Relaxed structures from a DFT study of the reaction Si-O + HF → Si-F + H-O of one molecule with one Si-O bond in organosilicate glass (SiCOH) with two methyl groups to three Si (modelled as Si27C18O45H54)

They can include metastable forms, forms that only their symmetry keeps from distorting, and reference structures, such as a clean host or a free molecule. Many lattices were held, and may come from another functional. Learned potentials proposed many of the starting structures, and made any amorphous part.

A cell of the film after the gas was taken out (18 C, 54 H, 45 O and 27 Si atoms), relaxed in r2SCAN+rVV10:
144
Lattice="12.579 0.0609 0.2249 0.062 11.8359 0.0011 0.2299 -0.0009 12.4264" pbc="T T T"
O 0.955 9.584 0.198
H 7.409 8.205 0.295
O 8.18 11.212 0.315
H 2.896 4.254 0.445
C 6.54 8.864 0.399
Si 2.519 9.193 0.386
O 12.091 11.875 0.429
Si 4.375 11.745 0.51
H 9.029 5.869 0.708
O 3.344 10.536 0.765
Si 2.207 1.973 1.03
H 5.791 8.348 1.008
O 3.682 1.294 1.063
C 10.83 9.415 1.13
H 6.004 6.102 1.175
Si 7.031 10.454 1.188
Si 12.336 10.451 1.158
H 11.603 2.916 1.253
C 2.337 3.785 1.259
H 1.343 4.24 1.307
H 10.659 6.184 1.323
O 5.752 11.463 1.3
H 5.532 4.404 1.366
C 9.717 5.673 1.538
H 2.253 7.01 1.506
H 9.958 9.98 1.464
H 9.916 4.598 1.562
H 4.376 5.692 1.728
C 5.427 5.408 1.793
C 2.692 7.981 1.761
H 10.95 8.538 1.773
H 3.734 7.821 2.052
O 1.269 1.348 2.187
H 2.852 3.997 2.2
H 9.051 1.828 2.506
O 0.221 10.762 2.466
H 2.166 8.366 2.642
O 7.626 10.213 2.68
Si 8.986 6.201 3.139
O 8.512 7.751 3.058
Si 0.459 0.357 3.159
O 7.691 5.262 3.476
Si 6.061 5.394 3.517
C 8.868 1.664 3.574
H 8.467 0.652 3.681
O 11.654 1.15 3.78
Si 8.211 9.181 3.789
H 10.531 10.009 3.845
H 8.102 2.379 3.892
H 2.849 5.362 3.908
H 1.094 5.345 4.192
O 5.445 4.129 4.328
O 5.672 6.754 4.343
O 10.068 6.027 4.355
O 1.367 0.09 4.473
Si 10.427 1.921 4.505
O 10.796 3.514 4.575
C 9.739 9.825 4.576
C 2.073 5.379 4.678
O 7.054 8.93 4.922
H 9.565 10.747 5.136
H 5.01 1.254 5.171
O 1.964 2.549 5.201
H 2.161 6.339 5.2
H 10.106 9.069 5.281
Si 10.341 4.83 5.412
Si 6.389 7.59 5.539
H 6.694 1.624 5.577
Si 1.605 1.066 5.74
C 5.654 1.789 5.876
Si 5.31 3.587 5.868
Si 2.285 4.005 5.882
O 10.328 1.401 6.055
O 7.561 6.692 6.211
O 8.998 4.5 6.262
O 3.818 3.96 6.437
O 11.538 5.262 6.423
H 7.388 11.025 6.447
O 0.262 1.07 6.621
O 2.794 0.517 6.679
O 5.304 7.944 6.672
O 6.391 4.377 6.799
H 5.519 1.345 6.865
H 11.697 9.302 6.856
Si 7.74 5.258 6.976
H 12.723 7.867 6.954
O 1.238 4.186 7.129
H 8.415 0.26 7.348
Si 11.359 1.539 7.3
O 4.08 10.148 7.27
H 8.786 10.357 7.304
C 7.997 11.114 7.352
C 12.113 8.557 7.545
Si 12.234 4.475 7.687
O 11.428 3.06 7.844
O 1.523 10.409 7.85
Si 2.937 11.168 7.777
Si 4.872 8.888 7.903
H 11.28 7.991 7.97
O 10.85 0.524 8.445
Si 0.508 9.386 8.598
O 6.156 9.435 8.725
C 8.065 5.543 8.763
Si 6.956 10.86 8.832
H 4.16 2.854 8.86
H 8.854 6.289 8.894
O 3.918 8.052 8.891
O 5.835 0.261 8.961
O 3.309 11.75 9.24
H 8.372 4.623 9.271
C 12.073 5.375 9.275
H 7.164 5.925 9.256
H 12.593 6.336 9.28
H 2.492 5.434 9.486
H 11.022 5.541 9.528
O 1.363 8.377 9.543
O 12.073 10.325 9.748
Si 4.55 0.666 9.878
C 4.298 2.484 9.882
Si 11.429 11.799 9.877
H 7.978 2.061 10.091
H 12.512 4.755 10.064
Si 2.806 7.81 10.05
O 7.823 10.795 10.206
H 5.147 3.018 10.321
O 12.461 1.025 10.447
H 3.394 2.734 10.447
C 2.709 6.006 10.393
H 3.671 5.656 10.784
O 10.184 11.714 10.889
C 7.948 1.692 11.123
H 1.938 5.778 11.136
Si 8.605 11.784 11.234
O 4.837 0.052 11.355
O 3.276 8.615 11.386
H 6.919 1.774 11.484
H 8.566 2.353 11.739
H 6.348 9.028 11.827
Si 12.713 1.352 12.023
O 1.724 1.596 12.025
H 11.979 3.719 12.105
H 10.643 2.599 12.409
H 10.866 9.073 12.534
C 11.705 2.781 12.599

A cell of the film with the gas or its products, at a minimum along the reaction's path (18 C, 1 F, 55 H, 45 O and 27 Si atoms), relaxed in r2SCAN+rVV10:
146
Lattice="12.1381 -0.1756 0.0355 -0.1779 12.2876 0.3125 0.0369 0.3095 12.2571" pbc="T T T"
H 10.821 5.107 0.344
H 3.933 9.659 0.506
C 4.404 10.648 0.453
H 9.232 3.159 0.641
O 1.923 11.925 0.588
C 9.771 2.226 0.822
H 5.411 10.576 0.872
O 4.164 1.088 0.999
H 9.035 1.433 0.989
Si 10.708 9.311 0.99
O 7.128 4.607 1.065
Si 5.555 1.86 1.226
O 4.533 6.82 1.202
O 11.798 10.504 1.247
H 12.022 4.295 1.345
C 11.36 5.162 1.294
H 8.321 8.947 1.329
H 8.702 10.675 1.335
Si 3.352 11.872 1.331
Si 0.159 6.902 1.421
O 6.699 0.821 1.734
O 11.261 7.956 1.685
C 9.05 9.691 1.667
H 10.339 2.348 1.75
H 10.622 5.084 2.099
O 5.439 3.051 2.33
Si 6.548 4.245 2.564
O 1.143 6.764 2.713
Si 4.957 6.853 2.75
H 9.037 9.69 2.76
O 3.129 11.521 2.902
O 5.851 8.167 3.052
O 6.411 10.728 3.07
O 5.777 5.537 3.171
O 8.647 0.019 3.314
H 8.459 2.897 3.337
O 2.196 9.108 3.295
Si 6.875 12.253 3.372
H 11.473 11.934 3.474
C 7.888 3.752 3.71
O 3.619 6.901 3.69
Si 2.114 7.547 3.716
H 0.697 1.419 3.933
H 8.579 4.586 3.871
Si 5.897 9.488 3.982
Si 2.959 10.359 3.998
H 10.965 10.353 4.05
H 2.313 2.083 4.197
H 0.901 3.144 4.3
H 10.958 5.865 4.343
C 11.076 11.402 4.343
O 6.278 0.543 4.356
C 1.268 2.135 4.525
O 4.409 9.838 4.511
H 10.823 7.609 4.605
H 7.471 3.472 4.682
Si 9.465 12.065 4.909
C 10.943 6.645 5.111
H 11.822 11.429 5.143
O 1.609 7.412 5.234
O 6.901 9.306 5.222
H 4.271 7.064 5.331
O 2.147 10.879 5.284
O 9.752 1.211 5.359
H 10.063 6.485 5.742
O 4.206 0.146 5.916
Si 5.802 0.372 5.913
O 8.799 10.98 5.921
F 4.872 7.273 6.032
H 10.185 4.169 6.057
Si 0.351 6.798 6.077
Si 1.166 1.839 6.342
H 5.731 2.761 6.432
O 0.755 5.277 6.487
Si 7.472 10.215 6.458
Si 2.696 11.603 6.654
O 1.758 0.396 6.794
Si 10.191 1.85 6.794
C 6.187 1.877 6.89
C 9.732 3.626 6.891
H 8.654 3.805 6.874
O 6.353 11.337 6.854
O 11.792 1.704 6.961
H 7.263 2.035 6.987
O 2.021 3.017 7.077
H 3.98 5.259 7.145
O 0.176 7.73 7.389
H 8.686 8.441 7.543
Si 1.683 4.517 7.599
H 3.717 9.601 7.605
H 10.14 4.047 7.818
H 5.772 1.776 7.899
C 3.252 5.41 7.946
C 7.869 9.101 7.853
O 9.445 1 7.963
H 3.096 6.488 8.049
C 3.026 10.37 7.969
H 7 8.477 8.084
H 2.099 9.881 8.28
H 8.187 9.633 8.753
O 0.744 4.407 8.931
H 3.706 5.054 8.879
H 3.468 10.843 8.852
H 9.685 6.953 8.97
Si 12.019 7.741 9.002
O 11.767 9.336 9.237
Si 9.414 0.375 9.454
H 10.793 5.678 9.512
H 6.95 11.783 9.527
H 7.258 4.276 9.559
C 10.576 6.749 9.572
O 1.232 7.486 9.763
O 10.065 11.259 9.76
H 2.007 1.743 10.017
H 7.144 1.012 10.136
H 3.267 2.983 10.112
H 6.324 7.808 10.168
C 7.496 12.355 10.285
H 8.141 5.548 10.413
Si 11.225 10.329 10.378
O 10.127 1.415 10.474
Si 1.054 3.963 10.466
C 7.748 4.531 10.506
C 2.325 2.642 10.557
H 8.594 3.85 10.636
H 10.334 6.999 10.611
O 0.284 11.436 10.945
Si 1.833 6.88 11.127
O 3.414 7.197 11.125
O 11.771 3.35 11.156
C 6.145 8.004 11.229
H 7.466 11.794 11.226
O 1.578 5.291 11.256
H 5.886 9.061 11.339
H 2.535 2.368 11.594
O 5.226 5.338 11.59
O 10.633 9.443 11.618
Si 10.94 2.071 11.713
H 4.518 11.23 11.651
H 7.086 7.829 11.764
Si 6.54 4.413 11.882
Si 4.82 6.897 11.862
O 6.064 2.857 12.085
O 12.011 0.995 12.291
O 1.116 7.593 12.391
Si 0.424 12.032 12.458

A cell of the film with the gas or its products, at a minimum along the reaction's path (18 C, 1 F, 55 H, 45 O and 27 Si atoms), relaxed in r2SCAN+rVV10:
146
Lattice="12.1381 -0.1756 0.0355 -0.1779 12.2876 0.3125 0.0369 0.3095 12.2571" pbc="T T T"
H 10.792 5.084 0.308
C 4.375 10.614 0.531
H 9.223 3.15 0.61
H 3.914 9.619 0.565
O 1.858 11.825 0.707
C 9.774 2.226 0.802
O 4.072 1.056 1.046
H 9.048 1.423 0.967
Si 10.597 9.301 0.974
H 5.381 10.545 0.955
O 7.089 4.532 1.066
O 4.654 6.887 1.164
Si 5.48 1.805 1.254
H 11.985 4.295 1.338
C 11.311 5.152 1.268
O 11.654 10.515 1.263
H 8.547 10.601 1.333
Si 0.091 6.902 1.409
H 8.227 8.858 1.373
Si 3.304 11.822 1.414
O 11.171 7.943 1.639
O 6.594 0.716 1.738
H 10.33 2.362 1.735
C 8.937 9.636 1.672
H 10.559 5.07 2.06
O 5.416 2.988 2.366
Si 6.513 4.2 2.576
O 1.035 6.79 2.723
Si 4.929 6.825 2.746
H 8.959 9.655 2.765
O 3.141 11.486 2.998
O 5.719 5.488 3.148
O 5.839 8.111 3.157
O 8.627 0.061 3.26
O 6.426 10.681 3.255
H 8.473 2.927 3.355
O 2.142 9.096 3.35
Si 6.845 12.244 3.409
O 3.54 6.86 3.562
H 11.513 12.111 3.554
C 7.858 3.75 3.73
Si 2.07 7.513 3.714
H 8.499 4.618 3.916
H 11.011 10.466 3.93
H 1.501 1.128 3.951
H 0.239 2.366 4.055
Si 5.846 9.424 4.082
Si 2.921 10.313 4.078
H 1.942 2.818 4.215
H 10.88 5.981 4.313
C 11.075 11.481 4.332
O 6.29 0.587 4.393
C 1.205 2.048 4.464
H 10.784 7.712 4.648
O 4.362 9.763 4.609
H 7.44 3.443 4.693
Si 9.428 12.077 4.86
C 10.879 6.725 5.115
O 1.581 7.346 5.236
H 11.766 11.448 5.181
O 9.664 1.188 5.37
O 6.804 9.149 5.38
O 2.118 10.841 5.367
H 7.218 7.54 5.634
H 9.988 6.558 5.729
F 7.479 6.646 5.837
O 8.732 10.92 5.777
O 4.195 0.124 5.914
Si 5.787 0.379 5.934
H 10.132 4.169 6.028
Si 0.287 6.804 6.069
Si 1.12 1.835 6.303
H 5.704 2.751 6.508
O 0.614 5.265 6.493
Si 7.469 10.206 6.489
Si 2.679 11.616 6.702
O 1.749 0.425 6.813
Si 10.141 1.851 6.783
H 3.763 5.507 6.784
O 6.343 11.324 6.843
O 11.744 1.683 6.922
C 9.69 3.628 6.869
H 8.613 3.813 6.861
C 6.143 1.855 6.962
O 1.962 3.039 7.005
H 7.214 2.012 7.101
O 0.17 7.735 7.392
Si 1.638 4.538 7.536
H 8.76 8.5 7.592
C 3.212 5.475 7.731
H 10.109 4.055 7.788
H 3.743 9.686 7.76
C 7.98 9.195 7.92
O 9.404 1.011 7.965
H 5.69 1.73 7.952
H 3.021 6.506 8.047
C 3.019 10.446 8.073
H 7.14 8.605 8.295
H 2.103 9.939 8.389
H 3.86 5.008 8.483
H 8.386 9.798 8.735
O 0.81 4.42 8.934
H 9.69 6.89 8.943
H 3.425 10.973 8.944
Si 12.013 7.721 9.007
O 11.761 9.313 9.261
Si 9.419 0.378 9.453
H 10.81 5.65 9.536
H 7.149 4.229 9.555
C 10.572 6.719 9.569
H 6.959 11.763 9.555
O 10.104 11.283 9.718
O 1.226 7.463 9.768
H 2.041 1.744 10.009
H 6.26 7.623 10.014
H 3.302 2.983 10.135
H 7.159 0.968 10.201
C 7.517 12.321 10.315
H 8.109 5.435 10.418
Si 11.209 10.32 10.383
O 10.135 1.418 10.466
Si 1.087 3.959 10.468
C 7.666 4.438 10.499
C 2.356 2.635 10.565
H 8.479 3.712 10.599
H 10.305 6.984 10.598
O 0.275 11.389 10.992
O 11.792 3.339 11.131
Si 1.816 6.873 11.146
C 6.123 7.929 11.056
H 5.848 8.988 11.066
O 3.394 7.199 11.155
H 7.511 11.735 11.242
O 1.583 5.281 11.281
H 2.553 2.346 11.6
O 5.179 5.3 11.607
H 7.088 7.823 11.564
O 10.535 9.463 11.599
Si 10.955 2.073 11.701
H 4.498 11.212 11.735
Si 4.827 6.881 11.832
Si 6.477 4.349 11.893
O 5.978 2.798 12.108
O 12.025 0.997 12.282
O 1.072 7.591 12.392
Si 0.373 11.999 12.503

A cell of the film with the gas or its products, at a minimum along the reaction's path (18 C, 1 F, 55 H, 45 O and 27 Si atoms), relaxed in r2SCAN+rVV10:
146
Lattice="12.1381 -0.1756 0.0355 -0.1779 12.2876 0.3125 0.0369 0.3095 12.2571" pbc="T T T"
H 9.21 3.106 0.416
H 10.882 4.904 0.424
O 0.842 7.356 0.419
H 3.937 9.716 0.408
Si 10.318 9.537 0.536
C 4.391 10.712 0.482
C 9.788 2.21 0.645
H 9.09 1.381 0.807
H 7.901 9.537 0.775
O 10.498 7.974 0.914
H 5.392 10.611 0.911
O 1.832 11.81 0.866
O 7.236 4.391 0.986
H 8.54 11.175 1.024
O 11.601 10.424 1.053
C 8.723 10.114 1.212
O 4.065 1.036 1.3
Si 5.5 1.762 1.373
C 11.072 5.263 1.439
Si 11.682 6.988 1.425
Si 3.314 11.787 1.514
H 10.314 2.391 1.588
O 4.844 6.605 1.637
O 6.647 0.679 1.797
H 11.813 4.597 1.892
H 10.136 5.192 2.002
H 8.693 9.954 2.292
O 5.576 2.995 2.447
Si 6.879 4.01 2.546
O 1.991 6.19 2.934
O -0.057 7.695 2.88
H 8.654 2.367 3.045
O 3.235 11.277 3.048
Si 5.515 6.639 3.084
O 6.477 5.382 3.322
H 2.805 5.844 3.316
O 2.253 8.885 3.332
O 6.431 10.647 3.319
O 6.257 8.033 3.36
H 11.551 11.781 3.428
C 8.252 3.274 3.491
Si 6.917 12.187 3.456
H 9.073 3.987 3.612
Si 1.385 7.544 3.598
O 8.526 12.212 3.6
H 0.716 1.472 3.926
H 10.948 10.198 3.902
H 2.356 2.097 4.139
Si 3.015 10.079 4.103
F 4.358 6.486 4.183
Si 6.003 9.38 4.226
H 0.972 3.194 4.273
C 11.118 11.22 4.261
O 6.431 0.593 4.442
C 1.322 2.18 4.497
H 7.886 3.015 4.489
O 4.448 9.511 4.613
H 10.403 6.383 4.92
Si 9.559 11.975 4.856
H 11.86 11.166 5.065
O 9.954 1.148 5.219
O 1.24 7.419 5.193
O 2.229 10.64 5.399
O 6.887 9.293 5.566
H 10.387 4.188 5.659
H 10.502 7.934 5.751
C 10.653 6.854 5.875
O 8.86 10.986 5.945
Si 5.846 0.423 5.959
O 4.107 12.321 6.131
Si 1.242 1.858 6.311
Si 0.276 6.78 6.325
H 5.583 2.82 6.381
H 8.806 3.899 6.41
C 9.879 3.712 6.499
Si 10.293 1.932 6.601
O 0.721 5.224 6.555
H 9.949 6.492 6.628
Si 7.563 10.315 6.65
O 1.833 0.392 6.687
H 3.848 5.545 6.688
Si 2.767 11.553 6.656
O 11.865 1.734 6.931
C 6.043 1.98 6.912
O 6.473 11.483 6.996
H 7.097 2.202 7.101
O 2.088 3.01 7.103
H 10.237 4.194 7.416
Si 1.79 4.535 7.592
C 3.377 5.47 7.674
O 0.603 7.598 7.681
O 9.407 1.286 7.805
H 8.48 8.395 7.784
H 5.54 1.889 7.883
H 3.864 9.737 7.857
H 3.206 6.485 8.048
C 8.023 9.33 8.124
C 3.143 10.518 8.122
H 4.082 4.972 8.35
H 2.244 10.037 8.515
H 7.137 9.079 8.714
H 8.735 9.841 8.775
H 3.575 11.127 8.923
O 1.057 4.52 9.047
H 9.942 7.132 9.138
Si 9.661 0.506 9.2
Si 0.16 7.991 9.177
O 12.024 9.423 9.176
O 10.581 11.622 9.189
H 7.21 11.846 9.352
H 6.797 4.127 9.504
H 10.972 5.809 9.722
C 10.802 6.89 9.772
O 1.444 7.701 10.129
Si 11.416 10.586 10.098
H 2.281 1.905 10.212
C 7.868 12.181 10.159
O 10.318 1.51 10.287
H 7.858 5.33 10.255
H 7.537 0.707 10.378
H 8.23 3.604 10.401
C 7.416 4.336 10.383
H 6.134 7.711 10.412
H 3.497 3.174 10.455
Si 1.223 4.078 10.604
C 2.527 2.799 10.798
H 10.528 7.155 10.798
H 8 11.353 10.861
O 0.47 11.491 10.91
O 11.912 3.386 11.163
O 10.357 9.956 11.163
O 1.561 5.405 11.479
Si 1.807 6.996 11.537
C 6.129 7.875 11.496
Si 11.046 2.094 11.61
H 5.948 8.938 11.674
H 4.523 11.418 11.722
H 2.641 2.503 11.845
O 5.109 5.253 11.831
O 3.369 7.282 11.815
Si 6.405 4.256 11.913
H 7.127 7.626 11.876
O 12.048 0.98 12.243
O 5.897 2.717 12.177
Si 4.841 6.808 12.266
Si 0.416 11.989 12.467

A cell of the film after the reaction (18 C, 1 F, 55 H, 45 O and 27 Si atoms), relaxed in r2SCAN+rVV10:
146
Lattice="12.1381 -0.1756 0.0355 -0.1779 12.2876 0.3125 0.0369 0.3095 12.2571" pbc="T T T"
O 11.923 0.459 0.237
O 5.62 7.342 0.34
Si 0.409 11.534 0.338
H 9.266 3.107 0.549
O 1.17 7.067 0.529
O 1.972 11.8 0.493
H 5.621 10.948 0.697
C 9.736 2.16 0.828
H 10.941 4.916 0.751
H 8.945 1.413 0.941
O 6.897 4.55 0.975
O 3.875 1.106 1.302
Si 3.378 11.819 1.278
Si 5.2 2.01 1.352
Si 10.851 9.15 1.396
O -0.115 10.47 1.448
H 0.052 4.289 1.665
C 11.497 4.96 1.692
H 10.195 2.302 1.81
Si 0.267 6.72 1.839
H 8.981 10.666 1.825
O 6.447 1.105 1.865
Si 5.24 7.383 1.898
F 3.748 7.921 1.994
H 8.505 8.973 1.984
O 11.36 7.776 2.077
C 9.304 9.689 2.201
O 5.053 3.282 2.363
Si 6.123 4.524 2.423
H 10.781 4.827 2.51
O 5.238 5.903 2.561
O 3.217 11.049 2.68
O 6.187 8.36 2.752
O 6.497 10.933 3.029
H 11.026 11.871 2.981
Si 6.867 0.202 3.132
O 1.213 6.615 3.149
H 9.409 9.761 3.287
O 8.416 0.508 3.44
H 11.592 1.156 3.374
C 11.252 0.143 3.603
H 7.888 3.453 3.739
C 7.309 4.38 3.811
H 8.009 5.224 3.809
Si 6.114 9.576 3.83
H 1.714 1.333 3.928
O 2.151 8.973 3.884
H 3.86 6.225 3.991
Si 3.135 10.227 4.051
H 1.42 3.062 4.235
Si 1.975 7.429 4.32
O 5.924 0.505 4.416
O 4.626 9.697 4.442
Si 9.642 0.162 4.466
H 11.831 11.953 4.548
C 1.921 2.161 4.609
H 3.001 2.352 4.57
H 10.602 5.628 4.688
O 3.368 6.679 4.689
H 6.786 4.38 4.773
H 10.363 7.352 4.995
O 7.156 9.334 5.037
O 2.589 11.186 5.22
O 9.186 10.983 5.442
C 10.532 6.384 5.478
O 9.574 1.321 5.607
O 1.087 7.467 5.664
Si 5.983 0.294 6.049
H 9.656 6.152 6.091
Si 7.922 10.252 6.168
Si 1.432 1.826 6.355
H 7.322 2.31 6.434
Si -0.048 6.602 6.427
H 5.575 2.628 6.533
O 11.967 1.598 6.622
O 0.536 5.097 6.666
O 6.913 11.428 6.681
C 6.37 1.923 6.806
H 10.026 4.075 6.802
Si 2.864 11.515 6.796
O 2.033 0.421 6.904
O 4.391 12.057 6.922
Si 10.392 1.67 6.974
H 3.607 5.699 6.997
H 9.3 8.526 7.184
O 2.055 3.02 7.276
C 8.48 9.165 7.528
C 9.901 3.329 7.59
H 3.315 9.24 7.572
H 1.594 9.633 7.702
Si 1.603 4.501 7.75
C 2.604 10.03 7.844
H 6.405 1.866 7.896
H 8.854 3.338 7.911
O 11.863 7.148 7.889
H 7.66 8.525 7.864
C 3.083 5.578 7.951
O 9.998 0.516 8.054
H 2.793 6.574 8.304
H 10.526 3.626 8.438
H 8.849 9.744 8.379
H 3.777 5.146 8.684
H 5.373 7.378 8.853
H 2.729 10.256 8.908
O 0.781 4.368 9.157
Si 11.755 7.469 9.462
H 7.021 11.934 9.453
Si 9.54 0.238 9.582
H 7.138 3.861 9.556
H 9.473 6.673 9.636
O 11.448 9.069 9.559
C 7.722 0.302 9.845
H 7.313 1.311 9.751
H 6.812 7.733 9.835
C 5.722 7.825 9.789
H 5.479 8.893 9.767
H 2.124 1.676 10.048
H 3.376 2.926 10.099
O 1.047 7.365 10.149
H 10.606 5.417 10.173
C 10.388 6.49 10.211
O 9.821 11.011 10.275
H 8.23 4.977 10.379
O 10.285 1.328 10.528
C 7.633 4.072 10.512
C 2.472 2.558 10.598
H 8.312 3.246 10.732
Si 1.184 3.86 10.653
Si 11.052 10.083 10.739
O 0.165 11.216 11.118
H 10.196 6.781 11.248
Si 4.97 7.005 11.245
H 7.32 12.241 11.172
O 5.259 5.4 11.253
O 3.373 7.23 11.309
O 11.95 3.176 11.396
Si 1.831 6.771 11.43
O 1.722 5.159 11.482
H 4.827 11.96 11.549
H 2.752 2.249 11.606
Si 11.018 1.927 11.848
Si 6.347 4.314 11.791
O 5.587 2.902 12.13
O 10.619 9.221 12.05
H 4.349 10.365 12.155
C 4.69 11.362 12.457

A cell of the film after the gas was taken out (18 C, 54 H, 45 O and 27 Si atoms), relaxed in r2SCAN+rVV10:
144
Lattice="12.1381 -0.1756 0.0355 -0.1779 12.2876 0.3125 0.0369 0.3095 12.2571" pbc="T T T"
H 10.822 5.132 0.279
C 4.441 10.615 0.511
H 9.277 3.15 0.606
H 3.989 9.616 0.555
O 1.926 11.824 0.624
C 9.836 2.23 0.789
H 5.442 10.561 0.945
O 4.121 1.053 1.029
H 9.117 1.419 0.951
Si 10.649 9.33 0.965
O 7.104 4.556 1.074
C 11.338 5.186 1.241
O 4.636 6.829 1.201
O 11.716 10.541 1.233
Si 5.517 1.816 1.256
H 12.004 4.322 1.304
H 8.269 8.922 1.319
H 8.622 10.658 1.324
Si 0.132 6.925 1.41
Si 3.351 11.819 1.374
O 11.223 7.976 1.641
C 8.988 9.679 1.65
H 10.394 2.363 1.722
O 6.643 0.756 1.765
H 10.583 5.1 2.03
O 5.418 3.01 2.357
Si 6.527 4.207 2.579
O 1.059 6.779 2.735
H 8.985 9.676 2.743
Si 4.945 6.82 2.779
O 3.145 11.482 2.95
O 5.765 5.498 3.194
O 5.84 8.122 3.151
O 6.415 10.685 3.196
O 8.645 0.02 3.295
H 8.457 2.864 3.303
O 2.166 9.089 3.332
Si 6.864 12.229 3.417
H 11.474 11.89 3.491
O 3.56 6.847 3.606
C 7.881 3.704 3.704
Si 2.091 7.514 3.723
H 0.66 1.402 3.913
H 8.567 4.54 3.875
Si 2.936 10.324 4.046
H 10.941 10.312 4.047
H 2.28 2.074 4.144
Si 5.865 9.44 4.076
H 0.868 3.135 4.239
H 10.874 5.995 4.327
C 11.059 11.357 4.35
O 6.307 0.549 4.411
C 1.238 2.132 4.482
O 4.371 9.785 4.588
H 7.48 3.395 4.673
H 10.777 7.721 4.695
Si 9.45 12.043 4.894
C 10.887 6.726 5.141
O 1.585 7.374 5.242
H 11.795 11.373 5.16
O 2.123 10.87 5.322
O 9.756 1.182 5.351
O 6.816 9.225 5.362
H 10.014 6.545 5.777
O 4.2 0.136 5.92
O 8.742 10.958 5.878
Si 5.794 0.37 5.955
H 10.122 4.172 5.968
Si 0.31 6.802 6.077
Si 1.155 1.873 6.305
H 5.708 2.757 6.478
O 0.653 5.259 6.472
Si 7.452 10.208 6.513
H 3.79 5.548 6.735
Si 2.674 11.625 6.672
O 1.743 0.437 6.78
Si 10.184 1.871 6.765
C 9.692 3.64 6.82
H 8.61 3.794 6.813
O 11.787 1.761 6.939
C 6.15 1.872 6.949
O 6.34 11.337 6.91
O 2.03 3.054 7.013
H 7.222 2.029 7.085
O 0.187 7.711 7.412
Si 1.692 4.557 7.524
H 8.756 8.506 7.608
H 10.102 4.092 7.731
C 3.255 5.517 7.691
H 3.705 9.676 7.722
H 5.698 1.766 7.942
C 7.941 9.163 7.932
O 9.446 1.041 7.952
H 3.055 6.548 8.002
C 2.981 10.437 8.033
H 7.104 8.536 8.248
H 2.055 9.933 8.325
H 3.916 5.063 8.438
H 8.298 9.741 8.787
O 0.874 4.46 8.928
H 3.376 10.947 8.918
H 9.721 6.919 9.004
Si 12.043 7.73 9.025
O 11.766 9.323 9.24
Si 9.456 0.408 9.441
H 7.195 4.205 9.568
H 10.839 5.655 9.554
C 10.613 6.724 9.609
H 6.98 11.835 9.568
O 10.104 11.29 9.707
O 1.268 7.509 9.783
H 2.124 1.79 9.993
H 3.372 3.041 10.137
H 6.333 7.736 10.115
H 7.209 1.052 10.195
C 7.551 12.394 10.317
O 10.206 1.434 10.445
H 8.13 5.45 10.406
Si 11.224 10.336 10.362
Si 1.147 3.994 10.462
C 7.707 4.446 10.507
C 2.425 2.68 10.558
H 8.532 3.738 10.625
H 10.366 6.978 10.646
O 0.294 11.416 10.947
O 11.852 3.364 11.119
Si 1.869 6.909 11.153
O 3.45 7.231 11.154
C 6.199 7.944 11.181
O 1.632 5.317 11.281
H 5.977 9.009 11.293
H 7.541 11.821 11.252
H 2.619 2.385 11.592
O 5.212 5.308 11.593
O 10.579 9.476 11.591
Si 11.019 2.091 11.683
H 7.154 7.743 11.681
H 4.567 11.2 11.711
Si 6.509 4.362 11.896
Si 4.862 6.884 11.864
O 6.024 2.809 12.112
O 12.097 1.022 12.26
O 1.134 7.619 12.409
Si 0.428 12.016 12.458
